Relaxed structures from a DFT study of Re on W's site in free-standing monolayer WSi2N4

They can include metastable forms and reference structures, such as a clean host or a free molecule. Learned potentials proposed many of the starting structures, and made any amorphous part.

A slab (N144ReSi72W35, net moment 1 μB), relaxed in HSE06:
252
Lattice="17.3367 0 0 -8.6683 15.014 0 0 0 23" pbc="T T F"
N 1.443 0.834 8.036
N 4.334 0.834 8.033
N 7.224 0.834 8.032
N 10.113 0.834 8.032
N 13.003 0.834 8.034
N 15.893 0.833 8.037
N 0 3.333 8.043
N 2.889 3.337 8.033
N 5.779 3.336 8.032
N 8.668 3.336 8.031
N 11.558 3.336 8.033
N 14.447 3.336 8.034
N -1.445 5.838 8.033
N 1.444 5.838 8.033
N 4.334 5.839 8.032
N 7.223 5.839 8.031
N 10.113 5.839 8.031
N 13.002 5.839 8.032
N -2.889 8.341 8.031
N 0 8.341 8.031
N 2.889 8.341 8.031
N 5.779 8.341 8.032
N 8.668 8.341 8.032
N 11.558 8.341 8.032
N -4.335 10.844 8.033
N -1.445 10.844 8.031
N 1.445 10.844 8.031
N 4.335 10.844 8.033
N 7.224 10.844 8.033
N 10.113 10.844 8.033
N -5.783 13.348 8.042
N -2.891 13.346 8.033
N 0 13.346 8.031
N 2.891 13.346 8.033
N 5.782 13.348 8.042
N 8.668 13.347 8.036
Si 0 1.666 8.528
Si 2.891 1.669 8.525
Si 5.78 1.669 8.527
Si 8.668 1.669 8.526
Si 11.556 1.669 8.527
Si 14.445 1.669 8.525
Si -1.446 4.171 8.528
Si 1.446 4.171 8.528
Si 4.335 4.171 8.527
Si 7.224 4.171 8.526
Si 10.112 4.171 8.526
Si 13.001 4.171 8.527
Si -2.89 6.673 8.526
Si 0 6.673 8.527
Si 2.89 6.673 8.526
Si 5.779 6.673 8.526
Si 8.668 6.672 8.526
Si 11.557 6.673 8.526
Si -4.334 9.175 8.526
Si -1.445 9.175 8.526
Si 1.444 9.175 8.526
Si 4.334 9.175 8.526
Si 7.223 9.174 8.527
Si 10.113 9.174 8.527
Si -5.779 11.676 8.527
Si -2.889 11.677 8.527
Si 0 11.677 8.526
Si 2.889 11.677 8.527
Si 5.779 11.676 8.528
Si 8.668 11.675 8.525
Si -7.226 14.181 8.527
Si -4.333 14.181 8.527
Si -1.444 14.18 8.526
Si 1.444 14.18 8.526
Si 4.333 14.181 8.528
Si 7.226 14.181 8.528
N 0 1.666 10.271
N 2.886 1.667 10.26
N 5.78 1.667 10.26
N 8.668 1.669 10.259
N 11.557 1.667 10.26
N 14.451 1.666 10.26
N -1.446 4.17 10.262
N 1.445 4.17 10.262
N 4.334 4.172 10.26
N 7.223 4.17 10.259
N 10.114 4.17 10.259
N 13.003 4.172 10.26
N -2.889 6.673 10.259
N 0 6.675 10.26
N 2.889 6.673 10.259
N 5.78 6.672 10.259
N 8.668 6.673 10.259
N 11.557 6.672 10.259
N -4.334 9.175 10.259
N -1.445 9.175 10.258
N 1.445 9.175 10.259
N 4.333 9.176 10.259
N 7.222 9.175 10.26
N 10.114 9.175 10.26
N -5.78 11.677 10.261
N -2.888 11.676 10.259
N 0 11.678 10.258
N 2.888 11.677 10.26
N 5.779 11.678 10.261
N 8.668 11.681 10.259
N -7.226 14.181 10.271
N -4.335 14.181 10.261
N -1.445 14.179 10.259
N 1.445 14.179 10.259
N 4.334 14.181 10.262
N 7.226 14.181 10.271
Re 0 0.001 11.5
W 2.896 0.003 11.5
W 5.781 -0.002 11.5
W 8.668 0 11.5
W 11.556 -0.001 11.5
W 14.441 0.002 11.5
W 1.45 2.507 11.5
W 4.334 2.502 11.5
W 7.224 2.503 11.5
W 10.113 2.503 11.5
W 13.003 2.502 11.5
W 15.887 2.506 11.5
W -2.889 5.007 11.5
W 0 5.007 11.5
W 2.889 5.007 11.5
W 5.78 5.005 11.5
W 8.668 5.005 11.5
W 11.557 5.005 11.5
W -4.334 7.507 11.5
W -1.446 7.508 11.5
W 1.445 7.508 11.5
W 4.334 7.507 11.5
W 7.224 7.506 11.5
W 10.113 7.506 11.5
W -5.777 10.008 11.5
W -2.889 10.008 11.5
W 0 10.009 11.5
W 2.888 10.008 11.5
W 5.776 10.008 11.5
W 8.668 10.01 11.5
W -4.332 12.51 11.5
W -1.443 12.512 11.5
W 1.443 12.512 11.5
W 4.332 12.511 11.5
W 7.223 12.505 11.5
W 10.114 12.505 11.499
N 0 1.666 12.729
N 2.886 1.666 12.74
N 5.78 1.667 12.74
N 8.668 1.669 12.741
N 11.557 1.667 12.741
N 14.451 1.666 12.741
N -1.445 4.17 12.739
N 1.445 4.17 12.739
N 4.334 4.172 12.74
N 7.223 4.17 12.741
N 10.113 4.17 12.742
N 13.003 4.172 12.741
N -2.889 6.673 12.742
N 0 6.675 12.741
N 2.889 6.673 12.742
N 5.78 6.672 12.741
N 8.668 6.673 12.741
N 11.557 6.672 12.741
N -4.334 9.176 12.741
N -1.445 9.175 12.742
N 1.445 9.175 12.742
N 4.333 9.176 12.741
N 7.222 9.175 12.74
N 10.114 9.175 12.74
N -5.78 11.677 12.738
N -2.888 11.676 12.74
N 0 11.678 12.742
N 2.887 11.677 12.741
N 5.78 11.678 12.739
N 8.668 11.681 12.74
N -7.225 14.181 12.729
N -4.335 14.181 12.738
N -1.445 14.179 12.741
N 1.445 14.179 12.741
N 4.335 14.181 12.739
N 7.225 14.181 12.729
Si 0 1.666 14.472
Si 2.891 1.669 14.475
Si 5.78 1.669 14.473
Si 8.668 1.669 14.474
Si 11.556 1.669 14.474
Si 14.445 1.669 14.475
Si -1.446 4.171 14.472
Si 1.446 4.171 14.472
Si 4.335 4.171 14.473
Si 7.224 4.171 14.474
Si 10.113 4.171 14.474
Si 13.001 4.171 14.474
Si -2.89 6.673 14.474
Si 0 6.673 14.473
Si 2.89 6.673 14.474
Si 5.779 6.673 14.474
Si 8.668 6.672 14.474
Si 11.557 6.673 14.474
Si -4.334 9.175 14.474
Si -1.445 9.175 14.474
Si 1.444 9.175 14.474
Si 4.334 9.175 14.474
Si 7.223 9.174 14.473
Si 10.113 9.174 14.473
Si -5.779 11.676 14.471
Si -2.889 11.677 14.473
Si 0 11.677 14.474
Si 2.889 11.677 14.473
Si 5.779 11.676 14.472
Si 8.668 11.675 14.475
Si -7.225 14.181 14.471
Si -4.333 14.181 14.472
Si -1.444 14.18 14.474
Si 1.444 14.18 14.474
Si 4.333 14.181 14.472
Si 7.225 14.181 14.472
N 1.444 0.833 14.963
N 4.334 0.834 14.966
N 7.223 0.834 14.968
N 10.113 0.834 14.969
N 13.003 0.834 14.967
N 15.893 0.834 14.964
N 0 3.332 14.958
N 2.889 3.336 14.967
N 5.779 3.336 14.968
N 8.668 3.336 14.969
N 11.558 3.336 14.968
N 14.447 3.336 14.968
N -1.445 5.837 14.967
N 1.444 5.837 14.967
N 4.334 5.839 14.968
N 7.223 5.839 14.969
N 10.113 5.839 14.969
N 13.002 5.839 14.969
N -2.89 8.341 14.969
N 0 8.341 14.969
N 2.889 8.341 14.969
N 5.779 8.341 14.968
N 8.668 8.341 14.967
N 11.558 8.341 14.968
N -4.335 10.844 14.967
N -1.445 10.844 14.969
N 1.445 10.844 14.969
N 4.335 10.844 14.967
N 7.224 10.844 14.966
N 10.113 10.844 14.966
N -5.782 13.348 14.957
N -2.891 13.346 14.967
N 0 13.346 14.969
N 2.891 13.346 14.967
N 5.782 13.348 14.958
N 8.668 13.347 14.963

A slab (N144ReSi72W35, charge -1, net moment 2 μB), relaxed in r2SCAN+rVV10:
252
Lattice="17.354 0 0 -8.677 15.029 0 0 0 23" pbc="T T F"
N 1.445 0.835 8.025
N 4.337 0.835 8.022
N 7.23 0.835 8.02
N 10.123 0.835 8.02
N 13.015 0.835 8.022
N 15.908 0.835 8.025
N -0.001 3.336 8.031
N 2.891 3.34 8.022
N 5.784 3.34 8.02
N 8.676 3.34 8.02
N 11.569 3.34 8.02
N 14.461 3.34 8.022
N -1.447 5.843 8.022
N 1.445 5.843 8.022
N 4.338 5.845 8.02
N 7.23 5.845 8.02
N 10.122 5.845 8.02
N 13.015 5.845 8.02
N -2.893 8.35 8.02
N -0.001 8.349 8.02
N 2.891 8.35 8.02
N 5.784 8.35 8.02
N 8.676 8.35 8.02
N 11.568 8.35 8.02
N -4.34 10.855 8.022
N -1.447 10.855 8.02
N 1.446 10.855 8.02
N 4.339 10.855 8.022
N 7.23 10.855 8.022
N 10.122 10.855 8.022
N -5.789 13.361 8.031
N -2.895 13.36 8.022
N -0.001 13.359 8.02
N 2.893 13.36 8.022
N 5.787 13.361 8.031
N 8.676 13.36 8.025
Si -0.001 1.668 8.523
Si 2.893 1.671 8.522
Si 5.785 1.671 8.523
Si 8.676 1.67 8.522
Si 11.567 1.671 8.523
Si 14.459 1.671 8.522
Si -1.449 4.176 8.525
Si 1.447 4.176 8.525
Si 4.339 4.176 8.523
Si 7.231 4.175 8.522
Si 10.122 4.175 8.522
Si 13.013 4.176 8.523
Si -2.894 6.68 8.522
Si -0.001 6.68 8.523
Si 2.892 6.68 8.522
Si 5.784 6.68 8.522
Si 8.676 6.679 8.522
Si 11.568 6.68 8.522
Si -4.339 9.184 8.522
Si -1.447 9.185 8.522
Si 1.445 9.185 8.522
Si 4.338 9.184 8.522
Si 7.23 9.183 8.523
Si 10.122 9.183 8.523
Si -5.786 11.688 8.525
Si -2.893 11.689 8.523
Si -0.001 11.689 8.522
Si 2.891 11.689 8.523
Si 5.784 11.688 8.525
Si 8.676 11.687 8.522
Si -7.234 14.196 8.524
Si -4.338 14.195 8.525
Si -1.446 14.195 8.522
Si 1.445 14.195 8.522
Si 4.336 14.195 8.525
Si 7.232 14.195 8.523
N -0.001 1.667 10.263
N 2.889 1.669 10.253
N 5.784 1.67 10.253
N 8.676 1.67 10.252
N 11.569 1.67 10.253
N 14.463 1.669 10.253
N -1.446 4.175 10.255
N 1.445 4.175 10.255
N 4.338 4.175 10.253
N 7.231 4.175 10.252
N 10.122 4.175 10.252
N 13.015 4.175 10.253
N -2.894 6.681 10.252
N -0.001 6.681 10.252
N 2.892 6.681 10.252
N 5.783 6.68 10.252
N 8.676 6.679 10.252
N 11.569 6.68 10.252
N -4.339 9.184 10.252
N -1.446 9.185 10.251
N 1.444 9.185 10.251
N 4.337 9.184 10.252
N 7.23 9.185 10.253
N 10.122 9.185 10.253
N -5.785 11.69 10.255
N -2.893 11.689 10.252
N -0.001 11.688 10.251
N 2.891 11.689 10.252
N 5.783 11.69 10.255
N 8.676 11.692 10.253
N -7.235 14.196 10.263
N -4.339 14.193 10.255
N -1.446 14.194 10.252
N 1.444 14.194 10.252
N 4.338 14.193 10.255
N 7.233 14.196 10.263
Re -0.002 0.001 11.5
W 2.898 0.002 11.5
W 5.786 -0.001 11.5
W 8.676 0 11.5
W 11.566 -0.001 11.5
W 14.455 0.001 11.5
W 1.45 2.51 11.5
W 4.338 2.505 11.5
W 7.231 2.506 11.5
W 10.122 2.506 11.5
W 13.015 2.505 11.5
W 15.903 2.51 11.5
W -2.893 5.012 11.5
W -0.001 5.013 11.5
W 2.892 5.012 11.5
W 5.785 5.01 11.5
W 8.676 5.01 11.5
W 11.568 5.01 11.5
W -4.339 7.515 11.5
W -1.447 7.516 11.5
W 1.446 7.516 11.5
W 4.338 7.515 11.5
W 7.23 7.514 11.5
W 10.122 7.514 11.5
W -5.784 10.018 11.5
W -2.892 10.018 11.5
W -0.001 10.02 11.5
W 2.89 10.018 11.5
W 5.782 10.018 11.5
W 8.676 10.02 11.5
W -4.337 12.523 11.5
W -1.446 12.524 11.5
W 1.444 12.524 11.5
W 4.335 12.523 11.5
W 7.228 12.518 11.5
W 10.124 12.518 11.5
N -0.001 1.667 12.737
N 2.889 1.669 12.747
N 5.784 1.67 12.747
N 8.676 1.67 12.748
N 11.569 1.67 12.747
N 14.463 1.669 12.747
N -1.446 4.175 12.745
N 1.445 4.175 12.745
N 4.338 4.175 12.747
N 7.231 4.175 12.748
N 10.122 4.175 12.748
N 13.015 4.175 12.747
N -2.894 6.681 12.748
N -0.001 6.681 12.748
N 2.892 6.681 12.748
N 5.783 6.68 12.748
N 8.676 6.679 12.748
N 11.569 6.68 12.748
N -4.339 9.184 12.748
N -1.446 9.185 12.749
N 1.444 9.185 12.749
N 4.337 9.184 12.748
N 7.23 9.185 12.747
N 10.122 9.185 12.747
N -5.785 11.69 12.745
N -2.892 11.689 12.748
N -0.001 11.688 12.749
N 2.891 11.689 12.748
N 5.783 11.69 12.745
N 8.676 11.692 12.747
N -7.235 14.196 12.737
N -4.339 14.193 12.745
N -1.446 14.194 12.748
N 1.444 14.194 12.748
N 4.338 14.193 12.745
N 7.233 14.196 12.738
Si -0.001 1.668 14.477
Si 2.893 1.671 14.478
Si 5.785 1.671 14.477
Si 8.676 1.67 14.478
Si 11.567 1.671 14.477
Si 14.459 1.671 14.478
Si -1.449 4.176 14.475
Si 1.447 4.176 14.475
Si 4.339 4.176 14.477
Si 7.231 4.175 14.478
Si 10.122 4.175 14.478
Si 13.013 4.176 14.477
Si -2.894 6.68 14.478
Si -0.001 6.68 14.477
Si 2.892 6.68 14.478
Si 5.784 6.68 14.478
Si 8.676 6.679 14.478
Si 11.568 6.68 14.478
Si -4.339 9.184 14.478
Si -1.447 9.185 14.478
Si 1.445 9.185 14.478
Si 4.338 9.184 14.478
Si 7.23 9.183 14.477
Si 10.122 9.183 14.477
Si -5.786 11.688 14.475
Si -2.893 11.689 14.477
Si -0.001 11.689 14.478
Si 2.891 11.689 14.477
Si 5.784 11.688 14.475
Si 8.676 11.687 14.478
Si -7.234 14.196 14.477
Si -4.338 14.195 14.475
Si -1.447 14.195 14.478
Si 1.445 14.195 14.478
Si 4.336 14.195 14.475
Si 7.232 14.195 14.477
N 1.445 0.835 14.975
N 4.337 0.835 14.978
N 7.23 0.835 14.98
N 10.123 0.835 14.98
N 13.015 0.835 14.978
N 15.908 0.835 14.976
N -0.001 3.336 14.969
N 2.891 3.34 14.978
N 5.784 3.34 14.98
N 8.676 3.34 14.98
N 11.569 3.34 14.98
N 14.461 3.34 14.978
N -1.447 5.843 14.978
N 1.445 5.843 14.978
N 4.338 5.845 14.98
N 7.23 5.845 14.98
N 10.122 5.845 14.98
N 13.015 5.845 14.98
N -2.893 8.35 14.98
N -0.001 8.349 14.98
N 2.891 8.35 14.98
N 5.784 8.35 14.98
N 8.676 8.35 14.98
N 11.568 8.35 14.98
N -4.34 10.855 14.978
N -1.447 10.855 14.98
N 1.446 10.855 14.98
N 4.339 10.855 14.978
N 7.23 10.855 14.978
N 10.122 10.855 14.978
N -5.789 13.362 14.969
N -2.895 13.36 14.978
N -0.001 13.359 14.98
N 2.893 13.36 14.978
N 5.787 13.361 14.969
N 8.676 13.36 14.976

A slab (N144ReSi72W35, charge -1), relaxed in r2SCAN+rVV10:
252
Lattice="17.354 0 0 -8.677 15.029 0 0 0 23" pbc="T T F"
N 1.444 0.834 8.026
N 4.337 0.834 8.022
N 7.23 0.834 8.02
N 10.122 0.834 8.02
N 13.015 0.834 8.022
N 15.908 0.834 8.026
N -0.001 3.335 8.03
N 2.891 3.339 8.021
N 5.783 3.339 8.021
N 8.676 3.339 8.02
N 11.569 3.339 8.021
N 14.461 3.339 8.021
N -1.447 5.843 8.021
N 1.445 5.843 8.021
N 4.337 5.844 8.02
N 7.23 5.844 8.02
N 10.122 5.844 8.02
N 13.015 5.844 8.02
N -2.893 8.349 8.019
N -0.001 8.349 8.019
N 2.891 8.349 8.019
N 5.784 8.349 8.02
N 8.676 8.35 8.021
N 11.568 8.349 8.02
N -4.34 10.855 8.021
N -1.447 10.854 8.019
N 1.445 10.854 8.019
N 4.338 10.855 8.021
N 7.23 10.854 8.022
N 10.122 10.854 8.021
N -5.789 13.361 8.03
N -2.894 13.359 8.021
N -0.001 13.359 8.019
N 2.892 13.359 8.021
N 5.787 13.361 8.03
N 8.676 13.36 8.026
Si -0.001 1.667 8.527
Si 2.893 1.671 8.521
Si 5.785 1.67 8.524
Si 8.676 1.67 8.522
Si 11.567 1.67 8.523
Si 14.459 1.671 8.521
Si -1.448 4.175 8.524
Si 1.446 4.175 8.524
Si 4.338 4.175 8.524
Si 7.23 4.175 8.522
Si 10.122 4.175 8.521
Si 13.014 4.175 8.523
Si -2.894 6.68 8.522
Si -0.001 6.68 8.523
Si 2.892 6.68 8.522
Si 5.784 6.679 8.522
Si 8.676 6.679 8.522
Si 11.568 6.679 8.522
Si -4.339 9.184 8.522
Si -1.447 9.184 8.521
Si 1.445 9.184 8.521
Si 4.337 9.183 8.522
Si 7.23 9.183 8.524
Si 10.122 9.183 8.524
Si -5.786 11.688 8.524
Si -2.893 11.689 8.523
Si -0.001 11.688 8.521
Si 2.891 11.689 8.523
Si 5.784 11.688 8.524
Si 8.676 11.687 8.521
Si -7.234 14.195 8.528
Si -4.338 14.194 8.524
Si -1.447 14.194 8.521
Si 1.445 14.194 8.521
Si 4.337 14.194 8.524
Si 7.232 14.195 8.527
N -0.001 1.672 10.265
N 2.889 1.668 10.252
N 5.787 1.667 10.253
N 8.676 1.672 10.252
N 11.565 1.667 10.253
N 14.463 1.668 10.252
N -1.448 4.174 10.254
N 1.447 4.174 10.254
N 4.337 4.178 10.253
N 7.229 4.174 10.251
N 10.124 4.174 10.251
N 13.015 4.178 10.253
N -2.892 6.68 10.251
N -0.001 6.684 10.253
N 2.89 6.68 10.251
N 5.786 6.678 10.252
N 8.676 6.681 10.251
N 11.567 6.678 10.252
N -4.338 9.185 10.251
N -1.448 9.183 10.251
N 1.446 9.183 10.251
N 4.336 9.185 10.251
N 7.226 9.182 10.253
N 10.126 9.182 10.253
N -5.787 11.688 10.254
N -2.889 11.687 10.253
N -0.001 11.69 10.251
N 2.887 11.686 10.253
N 5.784 11.688 10.254
N 8.676 11.692 10.252
N -7.23 14.193 10.265
N -4.339 14.195 10.254
N -1.448 14.192 10.251
N 1.446 14.192 10.251
N 4.337 14.195 10.254
N 7.227 14.192 10.265
W 2.902 0.006 11.5
W 8.676 -0.001 11.5
W 14.45 0.005 11.5
Re 17.352 -0.001 11.5
W 1.456 2.51 11.5
W 4.338 2.505 11.5
W 7.231 2.506 11.5
W 10.121 2.506 11.5
W 13.015 2.504 11.5
W 15.897 2.51 11.5
W -2.892 5.013 11.5
W -0.001 5.012 11.5
W 2.89 5.013 11.5
W 5.785 5.01 11.5
W 8.676 5.009 11.5
W 11.567 5.01 11.5
W -4.339 7.514 11.5
W -1.448 7.516 11.5
W 1.446 7.516 11.5
W 4.337 7.514 11.5
W 7.23 7.513 11.5
W 10.122 7.513 11.5
W -5.782 10.018 11.5
W -2.892 10.017 11.5
W -0.001 10.019 11.5
W 2.89 10.017 11.5
W 5.779 10.018 11.5
W 8.676 10.019 11.5
W -4.337 12.522 11.5
W -1.445 12.524 11.5
W 1.443 12.524 11.5
W 4.335 12.522 11.5
W 7.23 12.512 11.5
W 10.122 12.512 11.5
W -2.891 15.025 11.5
W 2.889 15.025 11.5
N -0.001 1.672 12.735
N 2.889 1.668 12.748
N 5.787 1.667 12.747
N 8.676 1.672 12.748
N 11.565 1.667 12.747
N 14.463 1.668 12.748
N -1.448 4.174 12.746
N 1.447 4.174 12.746
N 4.337 4.178 12.747
N 7.229 4.174 12.749
N 10.124 4.174 12.749
N 13.015 4.178 12.747
N -2.892 6.68 12.749
N -0.001 6.684 12.748
N 2.89 6.68 12.749
N 5.786 6.678 12.748
N 8.676 6.681 12.749
N 11.567 6.678 12.748
N -4.338 9.185 12.749
N -1.448 9.183 12.749
N 1.446 9.183 12.749
N 4.336 9.185 12.749
N 7.226 9.182 12.747
N 10.126 9.182 12.747
N -5.787 11.688 12.746
N -2.889 11.687 12.747
N -0.001 11.69 12.749
N 2.887 11.686 12.747
N 5.784 11.688 12.746
N 8.676 11.692 12.748
N -7.23 14.193 12.735
N -4.339 14.195 12.746
N -1.448 14.192 12.749
N 1.446 14.192 12.749
N 4.337 14.195 12.746
N 7.227 14.192 12.735
Si -0.001 1.667 14.473
Si 2.893 1.671 14.479
Si 5.785 1.67 14.477
Si 8.676 1.67 14.478
Si 11.567 1.67 14.477
Si 14.459 1.671 14.479
Si -1.448 4.175 14.476
Si 1.446 4.175 14.476
Si 4.338 4.175 14.477
Si 7.23 4.175 14.478
Si 10.122 4.175 14.478
Si 13.014 4.175 14.477
Si -2.894 6.68 14.478
Si -0.001 6.68 14.477
Si 2.892 6.68 14.479
Si 5.784 6.679 14.478
Si 8.676 6.679 14.478
Si 11.568 6.679 14.478
Si -4.339 9.183 14.478
Si -1.447 9.184 14.479
Si 1.445 9.184 14.479
Si 4.337 9.183 14.479
Si 7.23 9.183 14.477
Si 10.122 9.183 14.477
Si -5.786 11.688 14.476
Si -2.893 11.689 14.477
Si -0.001 11.688 14.479
Si 2.891 11.689 14.477
Si 5.784 11.688 14.476
Si 8.676 11.687 14.479
Si -7.234 14.195 14.473
Si -4.338 14.194 14.476
Si -1.447 14.194 14.479
Si 1.445 14.194 14.478
Si 4.337 14.194 14.476
Si 7.232 14.195 14.473
N 1.444 0.834 14.974
N 4.338 0.834 14.979
N 7.23 0.834 14.98
N 10.122 0.834 14.98
N 13.015 0.834 14.978
N 15.908 0.834 14.974
N -0.001 3.336 14.97
N 2.891 3.339 14.979
N 5.783 3.339 14.979
N 8.676 3.339 14.98
N 11.569 3.339 14.979
N 14.461 3.339 14.979
N -1.447 5.843 14.979
N 1.445 5.843 14.979
N 4.337 5.844 14.98
N 7.23 5.844 14.98
N 10.122 5.844 14.98
N 13.015 5.844 14.98
N -2.893 8.349 14.981
N -0.001 8.349 14.981
N 2.891 8.349 14.981
N 5.784 8.349 14.98
N 8.676 8.35 14.979
N 11.568 8.349 14.98
N -4.34 10.855 14.979
N -1.447 10.854 14.981
N 1.445 10.854 14.981
N 4.338 10.855 14.979
N 7.23 10.854 14.978
N 10.122 10.854 14.979
N -5.789 13.361 14.97
N -2.894 13.359 14.979
N -0.001 13.359 14.981
N 2.892 13.359 14.979
N 5.787 13.361 14.97
N 8.676 13.36 14.974

A slab (N144ReSi72W35, charge -1), relaxed in HSE06:
252
Lattice="17.3367 0 0 -8.6683 15.014 0 0 0 23" pbc="T T F"
N 1.443 0.833 8.038
N 4.334 0.834 8.031
N 7.224 0.834 8.029
N 10.113 0.834 8.029
N 13.002 0.834 8.031
N 15.893 0.833 8.038
N 0 3.333 8.04
N 2.889 3.337 8.031
N 5.778 3.336 8.03
N 8.668 3.336 8.028
N 11.558 3.336 8.03
N 14.447 3.337 8.031
N -1.444 5.838 8.03
N 1.444 5.838 8.03
N 4.334 5.839 8.029
N 7.223 5.839 8.028
N 10.113 5.839 8.028
N 13.002 5.839 8.029
N -2.889 8.341 8.027
N 0 8.341 8.027
N 2.889 8.341 8.027
N 5.779 8.341 8.029
N 8.668 8.341 8.03
N 11.558 8.341 8.029
N -4.335 10.844 8.03
N -1.445 10.843 8.027
N 1.445 10.843 8.027
N 4.334 10.844 8.03
N 7.223 10.843 8.031
N 10.113 10.843 8.031
N -5.782 13.348 8.04
N -2.89 13.346 8.03
N 0 13.345 8.027
N 2.89 13.346 8.03
N 5.782 13.348 8.04
N 8.668 13.347 8.038
Si 0 1.666 8.54
Si 2.891 1.669 8.531
Si 5.78 1.669 8.533
Si 8.668 1.668 8.531
Si 11.556 1.668 8.533
Si 14.445 1.669 8.531
Si -1.446 4.171 8.534
Si 1.445 4.171 8.534
Si 4.335 4.171 8.533
Si 7.224 4.171 8.531
Si 10.113 4.171 8.531
Si 13.002 4.171 8.533
Si -2.89 6.673 8.53
Si 0 6.674 8.532
Si 2.89 6.673 8.53
Si 5.779 6.673 8.531
Si 8.668 6.672 8.531
Si 11.558 6.673 8.531
Si -4.334 9.175 8.53
Si -1.444 9.175 8.529
Si 1.444 9.175 8.529
Si 4.334 9.175 8.53
Si 7.223 9.174 8.533
Si 10.113 9.174 8.533
Si -5.779 11.676 8.534
Si -2.889 11.677 8.532
Si 0 11.677 8.529
Si 2.889 11.677 8.532
Si 5.778 11.676 8.534
Si 8.668 11.675 8.531
Si -7.226 14.181 8.54
Si -4.333 14.18 8.534
Si -1.444 14.18 8.53
Si 1.444 14.18 8.53
Si 4.333 14.18 8.534
Si 7.225 14.181 8.54
N 0 1.672 10.277
N 2.888 1.668 10.261
N 5.783 1.666 10.262
N 8.668 1.67 10.26
N 11.554 1.666 10.262
N 14.448 1.667 10.261
N -1.447 4.172 10.263
N 1.446 4.172 10.263
N 4.334 4.175 10.262
N 7.222 4.17 10.26
N 10.114 4.17 10.26
N 13.002 4.175 10.262
N -2.888 6.674 10.259
N 0 6.678 10.261
N 2.887 6.674 10.259
N 5.781 6.672 10.26
N 8.668 6.674 10.26
N 11.556 6.672 10.26
N -4.332 9.176 10.259
N -1.446 9.175 10.259
N 1.445 9.175 10.259
N 4.332 9.176 10.259
N 7.219 9.173 10.262
N 10.117 9.173 10.262
N -5.779 11.675 10.263
N -2.885 11.675 10.261
N 0 11.678 10.259
N 2.885 11.675 10.261
N 5.779 11.675 10.263
N 8.668 11.679 10.261
N -7.221 14.178 10.277
N -4.333 14.181 10.263
N -1.445 14.178 10.259
N 1.445 14.178 10.259
N 4.332 14.181 10.263
N 7.221 14.178 10.277
Re 0 0 11.5
W 2.902 0.007 11.5
W 8.668 0 11.5
W 14.435 0.006 11.5
W 1.456 2.51 11.5
W 4.335 2.503 11.5
W 7.225 2.504 11.5
W 10.112 2.504 11.5
W 13.002 2.503 11.5
W 15.88 2.51 11.5
W -2.888 5.01 11.5
W 0 5.009 11.5
W 2.888 5.01 11.5
W 5.78 5.005 11.5
W 8.668 5.005 11.5
W 11.556 5.005 11.5
W -4.334 7.507 11.5
W -1.446 7.51 11.5
W 1.446 7.51 11.5
W 4.334 7.507 11.5
W 7.224 7.505 11.5
W 10.113 7.505 11.5
W -5.774 10.008 11.5
W -2.888 10.007 11.5
W 0 10.009 11.5
W 2.887 10.007 11.5
W 5.774 10.008 11.5
W 8.668 10.008 11.5
W -4.331 12.51 11.5
W -1.442 12.511 11.5
W 1.442 12.511 11.5
W 4.33 12.51 11.5
W 7.223 12.498 11.5
W 10.113 12.498 11.5
W -2.886 15.01 11.5
W 2.886 15.01 11.5
N 0 1.672 12.723
N 2.888 1.668 12.739
N 5.783 1.666 12.738
N 8.668 1.67 12.74
N 11.554 1.666 12.738
N 14.448 1.667 12.739
N -1.447 4.172 12.737
N 1.446 4.172 12.737
N 4.334 4.175 12.738
N 7.222 4.17 12.74
N 10.114 4.17 12.74
N 13.002 4.175 12.738
N -2.888 6.674 12.741
N 0 6.678 12.739
N 2.887 6.674 12.741
N 5.781 6.672 12.74
N 8.668 6.674 12.74
N 11.556 6.672 12.74
N -4.332 9.176 12.741
N -1.446 9.175 12.741
N 1.445 9.175 12.741
N 4.332 9.176 12.741
N 7.219 9.173 12.738
N 10.117 9.173 12.738
N -5.779 11.675 12.737
N -2.885 11.675 12.739
N 0 11.678 12.741
N 2.885 11.675 12.739
N 5.779 11.675 12.737
N 8.668 11.679 12.739
N -7.221 14.178 12.723
N -4.332 14.181 12.737
N -1.445 14.178 12.741
N 1.445 14.178 12.741
N 4.332 14.181 12.737
N 7.221 14.178 12.723
Si 0 1.666 14.46
Si 2.891 1.669 14.469
Si 5.78 1.668 14.467
Si 8.668 1.668 14.469
Si 11.557 1.668 14.467
Si 14.445 1.669 14.469
Si -1.446 4.171 14.467
Si 1.445 4.171 14.467
Si 4.335 4.171 14.467
Si 7.224 4.171 14.47
Si 10.113 4.171 14.47
Si 13.002 4.171 14.467
Si -2.89 6.673 14.47
Si 0 6.674 14.468
Si 2.89 6.673 14.47
Si 5.779 6.673 14.469
Si 8.668 6.672 14.47
Si 11.558 6.673 14.469
Si -4.334 9.175 14.47
Si -1.444 9.175 14.47
Si 1.444 9.175 14.47
Si 4.334 9.175 14.47
Si 7.223 9.174 14.467
Si 10.113 9.174 14.467
Si -5.779 11.676 14.467
Si -2.889 11.677 14.468
Si 0 11.677 14.47
Si 2.889 11.677 14.468
Si 5.778 11.676 14.467
Si 8.668 11.675 14.469
Si -7.225 14.181 14.46
Si -4.333 14.18 14.467
Si -1.444 14.18 14.47
Si 1.444 14.18 14.47
Si 4.333 14.18 14.467
Si 7.225 14.181 14.46
N 1.443 0.833 14.962
N 4.334 0.834 14.969
N 7.224 0.834 14.972
N 10.113 0.834 14.972
N 13.002 0.834 14.969
N 15.893 0.833 14.962
N 0 3.333 14.96
N 2.889 3.337 14.969
N 5.778 3.336 14.97
N 8.668 3.336 14.972
N 11.558 3.336 14.97
N 14.447 3.337 14.969
N -1.444 5.838 14.97
N 1.444 5.838 14.97
N 4.334 5.839 14.972
N 7.223 5.839 14.972
N 10.113 5.839 14.972
N 13.002 5.839 14.972
N -2.889 8.341 14.973
N 0 8.341 14.973
N 2.889 8.341 14.973
N 5.778 8.341 14.971
N 8.668 8.341 14.97
N 11.558 8.341 14.971
N -4.335 10.844 14.97
N -1.445 10.843 14.973
N 1.445 10.844 14.973
N 4.334 10.844 14.97
N 7.223 10.843 14.969
N 10.113 10.843 14.969
N -5.782 13.348 14.96
N -2.89 13.346 14.97
N 0 13.345 14.973
N 2.89 13.346 14.97
N 5.782 13.348 14.96
N 8.668 13.347 14.962
